Relaxed surfaces of Zr2Co2Zn (P4/mbm)

Miller indices refer to the conventional cell with roughly a = 7.0 Å, c = 3.2 Å. A slab's termination, or an adsorbate's site, needn't be the most stable one. Unless it was free, the lattice is the bulk crystal's, which may come from another functional.

A (201) slab with N added as an adsorbate (Co24NZn12Zr24), relaxed in RPBE with the first 32 atoms held:
61
Lattice="11.9565 0 0 3.8085 11.3337 0 0 0 21.0868" pbc="T T F"
Co 2.031 0.19 6.544
Co 6.806 1.865 6.544
Co 9.914 5.857 6.544
Co 2.732 7.532 6.544
Zr 4.311 1.762 6.602
Zr 9.021 3.525 6.602
Zr 12.194 7.428 6.602
Zr 4.947 9.192 6.602
Zn 5.992 4.301 6.918
Zn 11.964 4.309 6.918
Zn 7.89 9.976 6.918
Zn 13.874 9.968 6.918
Zr 11.605 1.238 7.348
Zr 2.966 4.94 7.348
Zr 7.531 6.905 7.348
Zr 10.848 10.606 7.348
Co 9.044 1.131 7.381
Co 2.049 2.545 7.381
Co 4.97 6.798 7.381
Co 9.931 8.212 7.381
Co 5.116 0.506 8.588
Co 8.088 4.689 8.588
Co 12.999 6.173 8.588
Co 4.014 10.355 8.588
Zr 2.522 0.275 8.946
Zr 7.042 2.303 8.946
Zr 10.405 5.942 8.946
Zr 2.968 7.97 8.946
Zn 4.074 2.929 9.293
Zn 10.052 2.929 9.293
Zn 5.978 8.596 9.293
Zn 11.956 8.596 9.293
Zr 13.481 11.183 9.542
Zr 5.618 5.576 9.642
Zr 9 9.225 9.635
Zr 13.059 3.521 9.653
Co 3.022 5.326 10.005
Co 7.934 6.838 9.991
Co 10.917 11.019 10.022
Co 11.914 1.184 10.097
Zr 5.154 0.913 11.236
Co 6.115 3.282 11.198
Zr 8.485 4.662 11.243
Co 11.048 4.89 11.174
Zr 13.057 6.596 11.24
Co 13.986 8.94 11.184
Co 7.021 10.342 11.166
Zr 4.44 10.194 11.316
Zn 8.13 1.598 11.673
Zn 4.053 7.165 11.696
Zn 10.041 7.253 11.686
Zn 2.144 1.528 11.779
Co 10.127 0.133 11.894
Zr 3.857 4.059 11.99
Co 13.32 4.061 12.035
Co 6.116 5.661 12.041
Zr 7.055 7.99 12
Co 9.289 9.683 12.03
Zr 11.801 9.785 12.022
N 11.954 0.652 12.114
Zr 11.188 2.566 12.195

A (201) slab with N added as an adsorbate (Co24NZn12Zr24), relaxed in RPBE with the first 32 atoms held:
61
Lattice="11.9565 0 0 3.8085 11.3337 0 0 0 21.0868" pbc="T T F"
Co 2.031 0.19 6.544
Co 6.806 1.865 6.544
Co 9.914 5.857 6.544
Co 2.732 7.532 6.544
Zr 4.311 1.762 6.602
Zr 9.021 3.525 6.602
Zr 12.194 7.428 6.602
Zr 4.947 9.192 6.602
Zn 5.992 4.301 6.918
Zn 11.964 4.309 6.918
Zn 7.89 9.976 6.918
Zn 13.874 9.968 6.918
Zr 11.605 1.238 7.348
Zr 2.966 4.94 7.348
Zr 7.531 6.905 7.348
Zr 10.848 10.606 7.348
Co 9.044 1.131 7.381
Co 2.049 2.545 7.381
Co 4.97 6.798 7.381
Co 9.931 8.212 7.381
Co 5.116 0.506 8.588
Co 8.088 4.689 8.588
Co 12.999 6.173 8.588
Co 4.014 10.355 8.588
Zr 2.522 0.275 8.946
Zr 7.042 2.303 8.946
Zr 10.405 5.942 8.946
Zr 2.968 7.97 8.946
Zn 4.074 2.929 9.293
Zn 10.052 2.929 9.293
Zn 5.978 8.596 9.293
Zn 11.956 8.596 9.293
Zr 13.044 3.551 9.63
Zr 5.663 5.582 9.637
Zr 8.98 9.221 9.634
Zr 13.504 11.242 9.628
Co 3.083 5.345 9.805
Co 7.951 6.844 10.003
Co 10.907 10.991 10.008
Co 12.026 1.203 10.082
Co 10.974 4.692 11.148
Zr 5.165 0.91 11.249
Co 6.153 3.284 11.209
Zr 8.479 4.609 11.235
Co 13.945 8.938 11.166
Zr 4.399 10.269 11.227
Co 6.982 10.402 11.203
Zr 13.102 6.429 11.469
Zn 4.116 7.247 11.595
Zn 2.18 1.459 11.681
Zn 8.078 1.509 11.676
Zn 10.038 7.19 11.681
Zr 3.752 4.244 12.009
Co 6.127 5.629 12.04
Zr 7.007 8.003 11.988
Co 9.234 9.627 12.027
Zr 11.728 9.746 12.002
Co 13.953 11.29 12.036
Zr 10.917 2.301 12.058
Co 13.078 3.635 12.132
N 2.03 5.09 12.762
